Relaxed surfaces of AlNi12In2Te2 (I4mm)

Miller indices refer to the conventional cell with roughly a = 3.7 Å, c = 33.9 Å. A slab's termination, or an adsorbate's site, needn't be the most stable one. Unless it was free, the lattice is the bulk crystal's, which may come from another functional.

A (001) slab (1 Al, 2 In, 12 Ni and 2 Te atoms, net moment 1.9 μB), relaxed in r2SCAN with the first 6 atoms held:
17
Lattice="3.7066 0 0 0 3.7066 0 0 0 28.5773" pbc="T T F"
Ni 1.853 0 12.49
Ni 0 1.853 12.49
Ni 0 0 14.113
Al 1.853 1.853 14.108
Ni 1.853 0 15.735
Ni 0 1.853 15.735
Te 0 0 7.142
Ni 1.853 0 8.779
Ni 0 1.853 8.779
Ni 0 0 10.634
In 1.853 1.853 10.626
Ni 0 0 17.594
In 1.853 1.853 17.586
Ni 1.853 0 19.431
Ni 0 1.853 19.431
Ni 1.853 1.853 21.044
Te 0 0 21.356

A (103) slab (3 Al, 6 In, 36 Ni and 6 Te atoms, net moment 6.9 μB), relaxed in r2SCAN with the first 19 atoms held:
51
Lattice="3.7066 0 0 -1.8533 17.6459 0 0 0 25.9162" pbc="T T F"
In 0 0.983 11.127
Ni 1.853 13.182 11.272
Ni 1.853 2.74 11.711
Ni 0 14.723 11.783
Ni 0 9.076 11.861
Ni 0 4.584 12.323
Ni 1.853 16.263 12.295
In 1.853 10.83 12.444
Ni 1.853 0.354 12.871
Ni 0 12.599 13.031
Te 0 6.966 13.114
Ni 0 2.156 13.469
Al 1.853 14.135 13.541
Ni 1.853 8.492 13.62
Te 1.853 3.807 14.018
Ni 0 15.679 14.054
Ni 0 10.255 14.206
In 1.853 17.461 14.645
Ni 1.853 12.015 14.79
Ni 0 13.485 7.243
Ni 1.853 14.721 7.904
Ni 0 10.607 8.448
Ni 0 15.995 8.406
In 1.853 12.22 8.668
Ni 1.853 17.392 8.885
Ni 1.853 1.416 9.381
Te 0 8.368 9.36
Ni 0 13.841 9.558
Ni 0 3.203 10.043
Te 1.853 4.801 10.022
Ni 1.853 9.89 10.02
Al 1.853 15.327 10.159
Ni 0 16.882 10.584
Ni 0 6.35 10.695
Ni 0 11.56 10.681
Ni 1.853 6.246 15.067
Ni 0 13.583 15.222
Ni 1.853 1.58 15.281
Ni 0 8.001 15.393
Ni 1.853 15.134 15.783
Ni 0 3.363 15.965
In 1.853 9.648 16.098
Ni 0 11.502 16.351
Ni 0 16.808 16.354
Te 0 5.848 16.74
Ni 0 0.924 16.99
Al 1.853 13.009 16.956
Ni 0 14.548 17.368
Te 1.853 2.547 17.66
In 1.853 16.124 18.292
Ni 1.853 0.219 18.447

A (118) slab (5 Al, 10 In, 60 Ni and 10 Te atoms, net moment 14.6 μB), relaxed in r2SCAN with the first 30 atoms held:
85
Lattice="5.2419 0 0 2.6209 19.7579 0 0 0 24.6659" pbc="T T F"
In 2.621 5.674 10.443
Ni 5.242 5.682 10.449
Ni 1.31 3.412 10.574
Ni 3.931 3.412 10.574
Te 2.621 1.354 10.831
Te 5.242 17.421 11.613
Ni 2.621 17.594 11.721
Ni 3.931 15.251 11.801
Ni 6.552 15.251 11.801
Ni 2.621 12.946 11.904
In 5.242 12.987 11.929
Ni 3.931 10.7 12.044
Ni 6.552 10.7 12.044
Al 2.621 8.626 12.291
Ni 5.242 8.629 12.294
Ni 1.31 6.558 12.543
Ni 3.931 6.558 12.543
Ni 2.621 4.291 12.67
In 5.242 4.283 12.665
Ni 1.31 2.021 12.795
Ni 3.931 2.021 12.795
Te 2.621 19.721 13.053
Te 2.621 16.03 13.835
Ni 5.242 16.203 13.943
Ni 3.931 13.86 14.022
Ni 6.552 13.86 14.022
Ni 5.242 11.556 14.126
In 2.621 11.596 14.151
Ni 1.31 9.309 14.265
Ni 3.931 9.309 14.265
Te 2.621 0.15 6.827
In 5.242 15.635 7.263
Ni 5.242 0.506 7.408
Ni 3.908 17.874 7.463
Ni 6.576 17.874 7.463
Ni 2.621 15.745 7.612
Ni 3.938 13.412 7.768
Ni 6.546 13.412 7.768
In 5.242 7.097 7.886
Al 2.621 11.34 7.87
Ni 5.242 11.346 7.985
Ni 1.331 9.292 8.211
Ni 3.911 9.292 8.211
Ni 2.621 7.172 8.339
Te 5.242 2.874 8.446
Ni 1.334 4.968 8.399
Ni 3.907 4.968 8.399
Te 2.621 18.81 9.425
Ni 5.242 19.062 9.379
Ni 3.968 16.611 9.571
Ni 6.516 16.611 9.571
Ni 5.242 14.357 9.681
In 2.621 14.369 9.771
Ni 3.915 12.058 9.864
Ni 6.568 12.058 9.864
Ni 2.621 9.981 10.113
Al 5.242 9.989 10.125
Ni 1.267 7.894 10.305
Ni 3.975 7.894 10.305
Ni 2.621 7.235 14.491
Al 5.242 7.245 14.475
Ni 1.325 5.175 14.733
Ni 3.917 5.175 14.733
In 2.621 2.87 14.838
Ni 5.242 2.865 14.905
Ni 1.289 0.62 15.037
Ni 3.953 0.62 15.037
Te 5.242 18.296 15.294
Ni 2.621 10.124 16.249
Ni 3.872 12.428 16.168
Ni 6.611 12.428 16.168
Te 5.242 14.517 16.185
Ni 2.621 14.833 16.187
Ni 1.332 7.987 16.384
Ni 3.91 7.987 16.384
Ni 5.242 5.912 16.613
In 5.242 10.241 16.601
Al 2.621 5.912 16.72
Ni 1.299 3.834 16.829
Ni 3.942 3.834 16.829
Ni 2.621 1.451 16.982
Ni 3.89 19.042 17.142
Ni 6.594 19.042 17.142
In 5.242 1.591 17.322
Te 2.621 16.992 17.655

A (116) slab (5 Al, 10 In, 60 Ni and 10 Te atoms, net moment 15.3 μB), relaxed in r2SCAN with the first 30 atoms held:
85
Lattice="5.2419 0 0 0 18.501 0 0 0 25.7059" pbc="T T F"
Te 2.621 3.302 10.84
Ni 1.31 12.726 10.922
Ni 3.931 12.726 10.922
Ni 0 10.701 11.419
Al 2.621 10.697 11.417
Ni 1.31 8.675 11.915
Ni 3.931 8.675 11.915
Te 2.621 18.233 12.06
Ni 0 18.418 12.146
In 0 6.43 12.309
Ni 2.621 6.439 12.313
Ni 1.31 16.101 12.506
Ni 3.931 16.101 12.506
Ni 1.31 4.201 12.71
Ni 3.931 4.201 12.71
Ni 0 13.826 12.886
In 2.621 13.869 12.906
Te 0 2.188 13.213
Ni 1.31 11.613 13.294
Ni 3.931 11.613 13.294
Al 0 9.583 13.789
Ni 2.621 9.587 13.791
Ni 1.31 7.561 14.287
Ni 3.931 7.561 14.287
Te 0 17.119 14.432
Ni 2.621 17.304 14.519
Ni 0 5.325 14.686
In 2.621 5.316 14.681
Ni 1.31 14.988 14.879
Ni 3.931 14.988 14.879
Te 2.621 1.629 6.992
In 0 8.583 7.216
Ni 1.338 10.784 7.399
Ni 3.904 10.784 7.399
Ni 0 2.02 7.514
Ni 2.621 8.732 7.699
In 2.621 15.971 7.911
Ni 1.283 18.203 7.879
Ni 3.959 18.203 7.879
Ni 1.368 6.57 8.009
Ni 3.874 6.57 8.009
Te 0 4.497 8.199
Ni 0 16.107 8.273
Ni 1.332 13.835 8.664
Ni 3.91 13.835 8.664
Al 0 11.832 9.099
Ni 2.621 11.805 9.108
Ni 1.263 9.736 9.549
Ni 3.979 9.736 9.549
Ni 2.621 1.092 9.644
Te 0 0.859 9.72
Ni 0 7.582 9.909
In 2.621 7.517 10.011
Ni 1.347 17.188 10.121
Ni 3.895 17.188 10.121
Ni 1.273 5.279 10.255
Ni 3.969 5.279 10.255
Ni 2.621 14.974 10.479
In 0 14.984 10.582
Ni 1.289 3.097 15.107
Ni 3.953 3.097 15.107
In 0 12.763 15.195
Ni 2.621 12.724 15.301
Te 2.621 1.054 15.59
Ni 1.35 10.575 15.662
Ni 3.892 10.575 15.662
Ni 0 8.521 16.084
Al 2.621 8.497 16.091
Ni 1.294 6.428 16.622
Ni 3.948 6.428 16.622
Te 2.621 15.917 16.942
Ni 0 16.186 16.91
Ni 2.621 4.129 16.971
Ni 1.234 13.838 17.153
Ni 4.007 13.838 17.153
In 0 4.262 17.283
Ni 1.277 1.977 17.354
Ni 3.965 1.977 17.354
Ni 0 11.607 17.499
Ni 1.291 9.526 17.885
Ni 3.951 9.526 17.885
In 2.621 11.771 17.927
Te 0 0.011 18.115
Al 0 7.527 18.333
Ni 2.621 7.525 18.314

A (118) slab (5 Al, 10 In, 60 Ni and 10 Te atoms, net moment 13.9 μB), relaxed in r2SCAN with the first 34 atoms held:
85
Lattice="5.2419 0 0 2.6209 19.7579 0 0 0 25.1982" pbc="T T F"
Te 2.621 16.03 10.683
Ni 5.242 16.203 10.791
Ni 3.931 13.86 10.871
Ni 6.552 13.86 10.871
In 2.621 11.596 10.999
Ni 5.242 11.556 10.974
Ni 1.31 9.309 11.114
Ni 3.931 9.309 11.114
Ni 2.621 7.239 11.364
Al 5.242 7.235 11.361
Ni 1.31 5.167 11.613
Ni 3.931 5.167 11.613
In 2.621 2.892 11.735
Ni 5.242 2.9 11.74
Ni 1.31 0.631 11.865
Ni 3.931 0.631 11.865
Te 5.242 18.33 12.123
Te 5.242 14.64 12.905
Ni 2.621 14.812 13.013
Ni 3.931 12.47 13.092
Ni 6.552 12.47 13.092
Ni 2.621 10.165 13.195
In 5.242 10.205 13.221
Ni 1.31 7.919 13.335
Ni 3.931 7.919 13.335
Al 2.621 5.844 13.583
Ni 5.242 5.848 13.585
Ni 1.31 3.777 13.835
Ni 3.931 3.777 13.835
Ni 2.621 1.51 13.962
In 5.242 1.501 13.956
Ni 3.931 18.998 14.087
Ni 6.552 18.998 14.087
Te 2.621 16.939 14.344
In 2.621 5.754 6.901
Te 2.621 1.604 7.447
Ni 5.242 5.836 7.432
Ni 1.289 7.906 7.375
Ni 3.953 7.906 7.375
Ni 1.273 3.675 7.491
Ni 3.969 3.675 7.491
Te 5.242 17.166 8.084
In 5.242 12.908 8.56
Ni 3.921 15.143 8.743
Ni 6.562 15.143 8.743
Ni 2.621 17.495 8.679
Ni 2.621 13.013 8.872
Ni 3.96 10.682 8.983
Ni 6.524 10.682 8.983
Ni 5.242 8.631 9.214
Al 2.621 8.657 9.207
Ni 1.362 6.535 9.377
Ni 3.88 6.535 9.377
Ni 2.621 4.356 9.497
Ni 1.345 2.05 9.571
Ni 3.896 2.05 9.571
In 5.242 4.289 9.586
Te 5.242 0.011 9.825
Te 2.621 13.284 15.187
Ni 3.977 11.13 15.311
Ni 6.506 11.13 15.311
In 2.621 8.861 15.362
Ni 5.242 8.754 15.457
Ni 5.242 13.464 15.458
Ni 1.276 6.6 15.569
Ni 3.966 6.6 15.569
Ni 2.621 4.505 15.729
Al 5.242 4.487 15.737
Ni 1.326 2.372 16.008
Ni 3.916 2.372 16.008
Ni 5.242 0.059 16.076
Ni 3.951 17.651 16.218
Ni 6.533 17.651 16.218
In 2.621 0.148 16.39
Te 5.242 15.642 16.821
Ni 2.621 11.49 17.292
Ni 1.322 9.492 17.448
Ni 3.92 9.492 17.448
Ni 2.621 7.337 17.511
Ni 1.341 5.224 17.646
Ni 3.901 5.224 17.646
Te 5.242 11.663 17.571
Ni 5.242 3.207 17.828
Al 2.621 3.197 17.853
In 5.242 7.375 18.024

A (116) slab (5 Al, 10 In, 60 Ni and 10 Te atoms, net moment 15.1 μB), relaxed in r2SCAN with the first 29 atoms held:
85
Lattice="5.2419 0 0 0 18.501 0 0 0 25.7076" pbc="T T F"
Ni 1.31 10.884 10.836
Ni 3.931 10.884 10.836
Ni 0 2.008 11.012
In 2.621 2.051 11.032
Te 0 8.872 11.339
Ni 1.31 18.296 11.42
Ni 3.931 18.296 11.42
Al 0 16.266 11.915
Ni 2.621 16.27 11.917
Ni 1.31 14.244 12.413
Ni 3.931 14.244 12.413
Te 0 5.302 12.558
Ni 2.621 5.486 12.644
Ni 0 12.009 12.811
In 2.621 12 12.807
Ni 1.31 3.17 13.005
Ni 3.931 3.17 13.005
Ni 1.31 9.77 13.208
Ni 3.931 9.77 13.208
In 0 0.937 13.404
Ni 2.621 0.894 13.384
Te 2.621 7.758 13.711
Ni 1.31 17.182 13.793
Ni 3.931 17.182 13.793
Ni 0 15.156 14.289
Al 2.621 15.152 14.287
Ni 1.31 13.13 14.786
Ni 3.931 13.13 14.786
Te 2.621 4.188 14.93
Al 0 18.372 7.361
Ni 2.621 18.378 7.388
Te 0 7.24 7.502
In 2.621 14.182 7.717
Ni 1.289 16.39 7.811
Ni 3.953 16.39 7.811
Ni 2.621 7.634 8.051
Ni 0 14.319 8.204
In 0 3.084 8.432
Ni 1.341 5.303 8.371
Ni 3.901 5.303 8.371
Ni 1.268 12.161 8.523
Ni 3.974 12.161 8.523
Ni 2.621 3.197 8.734
Te 2.621 10.096 8.793
Ni 1.293 0.931 9.094
Ni 3.949 0.931 9.094
Ni 0 17.347 9.624
Al 2.621 17.371 9.615
Ni 1.354 15.298 10.036
Ni 3.888 15.298 10.036
Te 2.621 6.416 10.228
Ni 0 6.668 10.154
Ni 2.621 13.157 10.415
In 0 13.104 10.508
Ni 1.273 4.255 10.62
Ni 3.968 4.255 10.62
Ni 0 4.276 15.132
In 0 10.865 15.145
Ni 2.621 10.853 15.219
Ni 1.295 2.085 15.406
Ni 3.947 2.085 15.406
Ni 1.328 8.64 15.605
Ni 3.914 8.64 15.605
In 2.621 18.34 15.689
Ni 0 18.298 15.804
Te 0 6.592 16.1
Ni 1.266 16.13 16.151
Ni 3.976 16.13 16.151
Al 0 14.02 16.628
Ni 2.621 14.059 16.619
Ni 1.339 12.01 17.044
Ni 3.903 12.01 17.044
Ni 2.621 3.268 17.427
Ni 0 9.691 17.438
Te 0 2.994 17.507
Ni 1.398 0.919 17.654
Ni 3.843 0.919 17.654
In 2.621 9.846 17.779
Ni 1.345 7.55 17.852
Ni 3.897 7.55 17.852
Ni 2.621 17.202 18.01
Ni 1.335 15.155 18.304
Ni 3.907 15.155 18.304
In 0 17.388 18.443
Te 2.621 5.593 18.631

A (114) slab (5 Al, 10 In, 60 Ni and 10 Te atoms, net moment 9.7 μB), relaxed in r2SCAN with the first 32 atoms held:
85
Lattice="5.2419 0 0 2.6209 17.5483 0 0 0 26.8866" pbc="T T F"
Ni 2.621 0.16 11.086
In 5.242 0.205 11.1
Ni 2.621 10.312 11.517
In 5.242 10.303 11.514
Ni 3.931 15.57 11.79
Ni 6.552 15.57 11.79
Te 2.621 3.632 12.173
Ni 5.242 3.826 12.233
Ni 1.31 8.148 12.213
Ni 3.931 8.148 12.213
Ni 2.621 13.63 12.556
Al 5.242 13.626 12.554
Ni 1.31 1.58 12.904
Ni 3.931 1.58 12.904
Te 5.242 6.222 12.983
Ni 3.931 11.69 13.321
Ni 6.552 11.69 13.321
Ni 2.621 16.925 13.587
In 5.242 16.971 13.601
In 2.621 9.52 14.015
Ni 5.242 9.529 14.018
Ni 3.931 14.787 14.291
Ni 6.552 14.787 14.291
Te 5.242 2.849 14.674
Ni 2.621 3.044 14.735
Ni 1.31 7.365 14.714
Ni 3.931 7.365 14.714
Al 2.621 12.843 15.056
Ni 5.242 12.847 15.057
Ni 1.31 0.798 15.405
Ni 3.931 0.798 15.405
Te 2.621 5.439 15.484
Te 2.621 4.971 6.983
Ni 5.242 5.546 7.476
Te 5.242 8.099 7.75
Ni 2.621 15.1 7.786
Al 5.242 15.099 7.754
Ni 1.291 3.102 8.046
Ni 3.95 3.102 8.046
In 2.621 0.891 8.383
Ni 3.962 13.193 8.475
Ni 6.522 13.193 8.475
Ni 5.242 1.051 8.669
In 2.621 10.997 8.761
Ni 5.242 11.16 9.074
Ni 3.947 16.385 9.326
Ni 6.537 16.385 9.326
Ni 2.621 4.675 9.645
Te 5.242 4.465 9.715
Ni 3.951 8.988 9.653
Ni 6.533 8.988 9.653
Al 2.621 14.405 10.13
Ni 5.242 14.396 10.135
Ni 1.342 2.345 10.394
Ni 3.9 2.345 10.394
Te 2.621 7.073 10.403
Ni 3.899 12.413 10.827
Ni 6.585 12.413 10.827
Ni 3.935 10.887 15.767
Ni 6.549 10.887 15.767
In 2.621 16.181 16.016
Ni 5.242 16.156 16.129
In 5.242 8.701 16.48
Ni 2.621 8.719 16.572
Ni 3.973 14.077 16.766
Ni 6.51 14.077 16.766
Te 2.621 1.932 17.334
Ni 5.242 2.088 17.279
Ni 1.322 6.563 17.277
Ni 3.92 6.563 17.277
Ni 2.621 12.083 17.448
Al 5.242 12.081 17.442
Ni 3.851 17.457 17.836
Ni 6.633 17.457 17.836
Ni 3.947 10.19 18.184
Ni 6.537 10.19 18.184
Te 5.242 4.532 18.276
Ni 2.621 15.32 18.483
Ni 5.242 8.012 18.932
In 5.242 15.549 18.888
Ni 3.905 13.317 19.026
Ni 6.579 13.317 19.026
In 2.621 8.322 19.303
Ni 1.416 6.091 19.566
Ni 3.826 6.091 19.566

A (114) slab (5 Al, 10 In, 60 Ni and 10 Te atoms, net moment 14.4 μB), relaxed in r2SCAN with the first 30 atoms held:
85
Lattice="5.2419 0 0 2.6209 17.5483 0 0 0 27.1261" pbc="T T F"
Ni 2.621 13.63 11.407
Al 5.242 13.626 11.405
Ni 1.31 1.58 11.755
Ni 3.931 1.58 11.755
Te 5.242 6.222 11.834
Ni 3.931 11.69 12.173
Ni 6.552 11.69 12.173
Ni 2.621 16.925 12.438
In 5.242 16.971 12.452
In 2.621 9.52 12.866
Ni 5.242 9.529 12.869
Ni 3.931 14.787 13.142
Ni 6.552 14.787 13.142
Te 5.242 2.849 13.525
Ni 2.621 3.044 13.586
Ni 1.31 7.365 13.565
Ni 3.931 7.365 13.565
Al 2.621 12.843 13.907
Ni 5.242 12.847 13.908
Ni 1.31 0.798 14.256
Ni 3.931 0.798 14.256
Te 2.621 5.439 14.335
Ni 3.931 10.907 14.674
Ni 6.552 10.907 14.674
Ni 5.242 16.142 14.939
In 2.621 16.188 14.954
Ni 2.621 8.746 15.371
In 5.242 8.737 15.368
Ni 3.931 14.005 15.643
Ni 6.552 14.005 15.643
Ni 3.951 13.214 7.435
Ni 6.533 13.214 7.435
In 2.621 10.999 7.511
Ni 5.242 11.207 7.981
Te 5.242 4.102 8.236
Ni 4.001 16.209 8.361
Ni 6.483 16.209 8.361
Ni 3.983 9.109 8.568
Ni 6.501 9.109 8.568
Ni 2.621 4.567 8.718
Te 2.621 7.082 9.046
Ni 5.242 14.333 9.069
Al 2.621 14.369 9.054
Ni 1.385 2.364 9.356
Ni 3.857 2.364 9.356
Ni 3.882 12.372 9.7
Ni 6.602 12.372 9.7
In 5.242 0.271 9.84
Ni 2.621 0.196 9.866
Ni 2.621 10.311 10.339
In 5.242 10.261 10.447
Ni 3.912 15.614 10.711
Ni 6.572 15.614 10.711
Ni 5.242 3.879 10.945
Ni 1.351 8.096 10.989
Ni 3.891 8.096 10.989
Te 2.621 3.695 11.076
Te 2.621 2.06 16.09
Ni 1.327 6.583 16.092
Ni 3.915 6.583 16.092
Ni 5.242 2.18 16.225
Ni 2.621 12.065 16.373
Al 5.242 12.059 16.385
Ni 1.286 0.037 16.79
Ni 3.956 0.037 16.79
Te 5.242 4.612 16.857
Ni 3.92 10.072 17.156
Ni 6.564 10.072 17.156
In 5.242 15.415 17.348
Ni 2.621 15.375 17.439
Ni 5.242 7.857 17.8
In 2.621 8.02 18.091
Ni 3.91 13.28 18.131
Ni 6.574 13.28 18.131
Ni 1.347 5.773 18.471
Ni 3.895 5.773 18.471
Ni 2.621 1.468 18.666
Al 2.621 11.342 18.722
Ni 5.242 11.347 18.733
Te 5.242 1.192 18.762
Ni 3.992 16.693 19.167
Ni 6.492 16.693 19.167
Te 2.621 3.939 19.511
Ni 5.242 14.612 19.762
In 2.621 14.609 20.042

A (101) slab (3 Al, 6 In, 36 Ni and 6 Te atoms, net moment 6.1 μB), relaxed in r2SCAN with the first 17 atoms held:
51
Lattice="3.7066 0 0 -1.8533 16.8493 0 0 0 24.917" pbc="T T F"
Ni 0 10.728 10.854
In 1.853 12.565 11.057
Ni 0 14.417 11.262
Al 1.853 16.026 11.44
Ni 1.853 0.794 11.619
In 0 2.66 11.826
Ni 1.853 4.5 12.029
Ni 0 6.431 12.243
Te 0 8.926 12.519
Ni 1.853 10.524 12.696
Ni 0 12.37 12.9
Ni 1.853 14.213 13.104
Ni 0 15.827 13.283
Ni 0 0.59 13.461
Ni 1.853 2.409 13.663
Ni 0 4.296 13.872
Te 1.853 6.025 14.063
In 1.853 13.103 7.223
Ni 0 11.375 7.374
Ni 0 14.835 7.809
Al 1.853 16.443 7.912
In 0 3.077 8
Ni 1.853 1.197 8.152
Ni 1.853 4.843 8.534
Ni 0 6.743 8.748
Te 0 9.298 8.672
Ni 1.853 10.939 8.987
Ni 0 12.817 9.247
Ni 1.853 14.591 9.463
Ni 0 16.243 9.691
Ni 0 1.059 9.82
Ni 1.853 2.85 9.978
Ni 0 4.671 10.19
Te 1.853 6.472 10.389
Ni 0 10.239 14.621
In 1.853 12.107 14.704
Ni 0 13.975 14.92
Al 1.853 15.623 15.051
Ni 1.853 0.4 15.293
In 0 2.25 15.43
Ni 1.853 4.089 15.714
Ni 0 5.986 16.199
Ni 1.853 10.154 16.362
Te 0 8.581 16.549
Ni 0 12.061 16.498
Ni 1.853 13.826 16.64
Ni 0 15.415 16.82
Ni 0 0.189 16.995
Ni 1.853 1.949 17.226
Ni 0 3.699 17.462
Te 1.853 5.238 18.01

A (112) slab (4 Al, 8 In, 48 Ni and 8 Te atoms, net moment 7.8 μB), relaxed in r2SCAN with the first 26 atoms held:
68
Lattice="5.2419 0 0 0 16.9509 0 0 0 24.1951" pbc="T T F"
Te 0 8.872 10.232
Ni 1.31 0.587 10.261
Ni 3.931 0.587 10.261
Ni 1.31 4.27 10.838
Ni 3.931 4.27 10.838
Ni 0 12.296 10.767
In 2.621 12.287 10.766
Ni 0 15.732 11.305
Al 2.621 15.727 11.304
Ni 0 2.192 11.839
In 2.621 2.239 11.846
Ni 1.31 10.258 11.775
Ni 3.931 10.258 11.775
Ni 1.31 13.926 12.349
Ni 3.931 13.926 12.349
Te 0 5.786 12.401
Ni 2.621 5.988 12.433
Te 2.621 8.467 12.821
Ni 1.31 0.181 12.851
Ni 3.931 0.181 12.851
Ni 1.31 3.865 13.427
Ni 3.931 3.865 13.427
In 0 11.881 13.355
Ni 2.621 11.891 13.357
Al 0 15.322 13.894
Ni 2.621 15.326 13.895
Te 0 6.372 7.059
Te 2.621 9.546 7.386
Ni 1.336 14.662 7.421
Ni 3.906 14.662 7.421
Ni 2.621 6.989 7.483
Ni 1.376 0.897 7.885
Ni 3.866 0.897 7.885
In 0 12.512 7.952
Ni 2.621 12.729 8.219
Ni 1.381 4.731 8.361
Ni 3.861 4.731 8.361
Al 0 16.092 8.815
Ni 2.621 16.061 8.826
In 0 2.7 9.132
Ni 2.621 2.629 9.16
Ni 1.32 10.671 9.153
Ni 3.922 10.671 9.153
Ni 0 6.42 9.75
Ni 1.269 14.246 9.791
Ni 3.973 14.246 9.791
Te 2.621 6.286 9.878
In 0 1.808 14.338
Ni 2.621 1.778 14.427
Ni 1.32 9.851 14.425
Ni 3.922 9.851 14.425
Ni 1.302 13.504 14.917
Ni 3.94 13.504 14.917
Ni 0 5.36 15.107
Te 2.621 5.231 15.207
Ni 1.331 16.779 15.437
Ni 3.911 16.779 15.437
Te 0 7.94 15.665
Ni 0 11.473 15.9
Ni 1.259 3.291 15.967
Ni 3.983 3.291 15.967
In 2.621 11.773 16.211
Ni 0 14.965 16.328
Al 2.621 14.961 16.312
Ni 1.403 9.627 16.767
Ni 3.839 9.627 16.767
Ni 0 1.347 16.866
In 2.621 1.383 17.15

A (110) slab (4 Al, 8 In, 48 Ni and 8 Te atoms, net moment 16 μB), relaxed in r2SCAN with the first 26 atoms held:
68
Lattice="5.2419 0 0 -2.6209 16.7471 0 0 0 27.4447" pbc="T T F"
Ni 2.621 3.449 12.412
In 0 3.497 12.412
Te 2.621 7.087 12.412
Ni 0 7.291 12.412
Te 0 9.801 12.412
Ni 0 13.266 12.412
In 2.621 13.257 12.412
Ni 0 16.744 12.412
Al 2.621 16.739 12.412
Ni 1.31 1.619 13.722
Ni 3.931 1.619 13.722
Ni 1.31 5.348 13.722
Ni 3.931 5.348 13.722
Ni -1.31 11.409 13.722
Ni 1.31 11.409 13.722
Ni -1.31 15.121 13.722
Ni 1.31 15.121 13.722
Ni 0 3.449 15.033
In 2.621 3.497 15.033
Te 0 7.087 15.033
Ni 2.621 7.291 15.033
Te 2.621 9.801 15.033
In 0 13.257 15.033
Ni 2.621 13.266 15.033
Al 0 16.739 15.033
Ni 2.621 16.744 15.033
Al 0 0.043 7.484
Ni 2.621 0.043 7.54
Ni 1.285 1.691 8.719
Ni 3.957 1.691 8.719
Ni -1.339 15.118 8.687
Ni 1.339 15.118 8.687
In 0 13.052 9.525
In 2.621 3.759 9.622
Al 2.621 0.011 9.939
Ni 0 3.446 9.88
Ni 2.621 13.351 9.855
Ni 0 0.01 9.953
Ni -1.32 11.519 11.116
Ni 1.32 11.519 11.116
Ni -1.269 15.046 11.139
Ni 1.269 15.046 11.139
Ni 1.345 1.699 11.154
Ni 3.897 1.699 11.154
Ni 1.256 5.33 11.191
Ni 3.985 5.33 11.191
Ni 1.284 1.659 16.257
Ni 3.957 1.659 16.257
Ni -1.338 15.087 16.256
Ni 1.338 15.087 16.256
Ni 1.27 5.318 16.351
Ni 3.972 5.318 16.351
Ni -1.329 11.413 16.371
Ni 1.329 11.413 16.371
Ni 2.621 3.584 17.596
Te 2.621 7.132 17.6
Ni 0 13.149 17.592
Te 0 9.783 17.708
In 0 3.305 17.825
Ni 0 7.284 17.773
In 2.621 13.439 17.816
Ni 1.335 5.324 18.818
Ni 3.907 5.324 18.818
Ni -1.337 11.42 18.872
Ni 1.337 11.42 18.872
Ni 2.621 7.43 20.067
Te 0 6.753 20.417
Te 2.621 9.974 20.408
